Relaxed structures: Cu(001) on TeO2(100) (paratellurite structure)

The metal film is strained to fit the substrate, and the learned potential PET-MAD placed it. DFT then relaxed the substrate's upper half and the film's two nearest planes, with the rest of the film rigid.

The interface (24 Cu, 16 O and 8 Te atoms), relaxed in r2SCAN+rVV10:
48
Lattice="4.7876 0 0 0 7.63 0 0 0 27.5089" pbc="T T F"
Te 2.268 5.615 5.5
O 0.797 4.493 5.656
O 1.636 7.189 6.24
O 4.025 2.267 6.436
O 3.284 5.097 7.035
Te 4.62 3.647 7.432
Te 0.097 0.07 7.74
O 1.249 1.454 8.291
O 0.726 6.246 8.774
O 3.131 3.333 8.88
O 3.635 0.489 9.389
Te 2.509 1.907 9.929
Te 2.259 5.681 10.105
O 1.25 4.21 10.678
O 4.133 2.392 11.226
O 1.583 6.995 11.298
O 3.734 5.374 11.622
Te 4.611 3.858 12.314
Te 0.267 7.558 12.713
O 1.703 1.212 12.972
O 2.906 3.592 13.381
O 0.691 6.275 13.967
O 4.175 1.349 14.473
Te 2.434 2.156 14.574
Cu 0.687 5.985 15.939
Cu 3.081 5.952 16.348
Cu 4.272 0.658 16.424
Cu 1.856 3.723 16.524
Cu 4.243 3.662 16.517
Cu 1.87 0.596 16.564
Cu 0.667 2.177 18.237
Cu 3.069 2.161 18.244
Cu 0.655 4.794 18.293
Cu 0.649 7.219 18.32
Cu 3.053 4.708 18.412
Cu 3.074 7.257 18.39
Cu 1.864 0.903 20.165
Cu 4.257 0.903 20.165
Cu 1.864 3.446 20.165
Cu 4.257 3.446 20.165
Cu 1.864 5.989 20.165
Cu 4.257 5.989 20.165
Cu 0.667 2.174 21.945
Cu 3.061 2.174 21.945
Cu 0.667 4.718 21.945
Cu 3.061 4.718 21.945
Cu 0.667 7.261 21.945
Cu 3.061 7.261 21.945

The substrate's slab alone (16 O and 8 Te atoms), relaxed in r2SCAN+rVV10:
24
Lattice="4.7876 0 0 0 7.63 0 0 0 27.5089" pbc="T T F"
Te 2.268 5.615 5.5
O 0.797 4.493 5.656
O 1.636 7.189 6.24
O 4.025 2.267 6.436
O 3.284 5.097 7.035
Te 4.62 3.647 7.432
Te 0.097 0.07 7.74
O 1.249 1.454 8.291
O 0.726 6.246 8.774
O 3.131 3.333 8.88
O 3.635 0.489 9.389
Te 2.509 1.907 9.929
Te 2.251 5.707 10.102
O 1.095 4.316 10.671
O 1.643 7.147 11.151
O 4.042 2.431 11.308
O 3.497 5.271 11.766
Te 4.659 3.907 12.332
Te 0.168 7.472 12.601
O 1.542 1.249 13.001
O 0.729 6.078 13.598
O 3.092 3.398 13.815
O 4.026 0.741 14.378
Te 2.514 1.801 14.544

The strained film alone (24 Cu atoms), relaxed in r2SCAN+rVV10:
24
Lattice="4.7876 0 0 0 7.63 0 0 0 27.5089" pbc="T T F"
Cu 0.649 5.988 16.292
Cu 3.045 5.986 16.278
Cu 1.862 0.71 16.502
Cu 4.255 0.712 16.506
Cu 1.86 3.635 16.504
Cu 4.254 3.629 16.506
Cu 0.665 2.181 18.216
Cu 3.058 2.17 18.216
Cu 0.667 4.736 18.358
Cu 3.061 4.718 18.365
Cu 3.06 7.249 18.365
Cu 0.668 7.274 18.375
Cu 1.864 0.903 20.165
Cu 4.257 0.903 20.165
Cu 1.864 3.446 20.165
Cu 4.257 3.446 20.165
Cu 1.864 5.989 20.165
Cu 4.257 5.989 20.165
Cu 0.667 2.174 21.945
Cu 3.061 2.174 21.945
Cu 0.667 4.718 21.945
Cu 3.061 4.718 21.945
Cu 0.667 7.261 21.945
Cu 3.061 7.261 21.945

The substrate's slab alone (16 O and 8 Te atoms), relaxed in r2SCAN+rVV10:
24
Lattice="4.7876 0 0 0 7.63 0 0 0 27.5089" pbc="T T F"
Te 2.268 5.615 5.5
O 0.797 4.493 5.656
O 1.636 7.189 6.24
O 4.025 2.267 6.436
O 3.284 5.097 7.035
Te 4.62 3.647 7.432
Te 0.097 0.07 7.74
O 1.249 1.454 8.291
O 0.726 6.246 8.774
O 3.131 3.333 8.88
O 3.635 0.489 9.389
Te 2.509 1.907 9.929
Te 2.246 5.705 10.098
O 1.061 4.333 10.658
O 1.658 7.153 11.144
O 4.035 2.427 11.313
O 3.458 5.248 11.778
Te 4.656 3.91 12.329
Te 0.165 7.468 12.583
O 1.526 1.253 12.997
O 0.724 6.052 13.555
O 3.121 3.372 13.848
O 4.015 0.683 14.364
Te 2.518 1.77 14.545

The strained film alone (24 Cu atoms), relaxed in r2SCAN+rVV10:
24
Lattice="4.7876 0 0 0 7.63 0 0 0 27.5089" pbc="T T F"
Cu 0.317 1.291 16.723
Cu 2.711 1.291 16.723
Cu 0.317 3.835 16.723
Cu 2.711 3.835 16.723
Cu 0.317 6.378 16.723
Cu 2.711 6.378 16.723
Cu 1.513 0.019 18.509
Cu 3.907 0.019 18.509
Cu 1.513 2.563 18.509
Cu 3.907 2.563 18.509
Cu 1.513 5.106 18.509
Cu 3.907 5.106 18.509
Cu 0.315 1.292 20.36
Cu 2.709 1.292 20.36
Cu 0.315 3.836 20.36
Cu 2.709 3.836 20.36
Cu 0.315 6.379 20.36
Cu 2.709 6.379 20.36
Cu 1.512 0.021 22.14
Cu 3.906 0.021 22.14
Cu 1.512 2.564 22.14
Cu 3.906 2.564 22.14
Cu 1.512 5.108 22.14
Cu 3.906 5.108 22.14
